Relaxed surfaces of Sc4N3GeCs (Cmcm)

Miller indices refer to the conventional cell with roughly a = 4.5 Å, b = 32.8 Å, c = 4.5 Å. A slab's termination, or an adsorbate's site, needn't be the most stable one. Unless it was free, the lattice is the bulk crystal's, which may come from another functional.

A (010) slab (2 Cs, 2 Ge, 6 N and 8 Sc atoms), relaxed in r2SCAN:
18
Lattice="4.5496 0 0 0 4.5727 0 0 0 29.5575" pbc="T T F"
Cs 0 1.143 8.177
Ge 2.275 3.43 9.962
Sc 2.275 1.143 11.355
Sc 0 3.43 11.382
N 0 1.143 11.51
Sc 0 1.143 13.598
N 0 3.43 13.6
N 2.275 1.143 13.671
Sc 2.275 3.43 13.758
Sc 2.275 1.143 15.799
N 2.275 3.43 15.887
N 0 1.143 15.958
Sc 0 3.43 15.96
N 0 3.43 18.047
Sc 0 1.143 18.175
Sc 2.275 3.43 18.203
Ge 2.275 1.143 19.596
Cs 0 3.43 21.38

A (010) slab with Cs2 beyond the crystal's formula (6 Cs, 4 Ge, 12 N and 16 Sc atoms), relaxed in r2SCAN:
38
Lattice="4.5727 0 0 0 9.0991 0 0 0 34.8028" pbc="T T F"
Cs 3.43 0 5.809
Cs 1.143 2.276 10.748
Cs 1.143 6.823 10.748
Ge 3.43 0 12.589
Ge 3.43 4.55 12.59
Sc 1.143 0 13.979
Sc 3.43 2.275 14.006
Sc 1.143 4.55 13.979
Sc 3.43 6.825 14.006
N 1.143 2.275 14.134
N 1.143 6.824 14.134
Sc 1.143 2.275 16.221
N 3.43 2.275 16.223
Sc 1.143 6.824 16.221
N 3.43 6.824 16.223
N 1.143 0 16.293
N 1.143 4.55 16.293
Sc 3.43 0 16.38
Sc 3.43 4.55 16.38
Sc 1.143 0 18.423
Sc 1.143 4.55 18.423
N 3.43 0 18.509
N 3.43 4.55 18.509
N 1.143 2.275 18.58
Sc 3.43 2.275 18.581
N 1.143 6.824 18.58
Sc 3.43 6.824 18.581
N 3.43 2.275 20.669
N 3.43 6.824 20.669
Sc 3.43 0 20.824
Sc 1.143 2.275 20.797
Sc 3.43 4.55 20.824
Sc 1.143 6.825 20.797
Ge 1.143 0 22.214
Ge 1.143 4.55 22.213
Cs 3.43 2.276 24.055
Cs 3.43 6.823 24.055
Cs 1.143 0 28.993
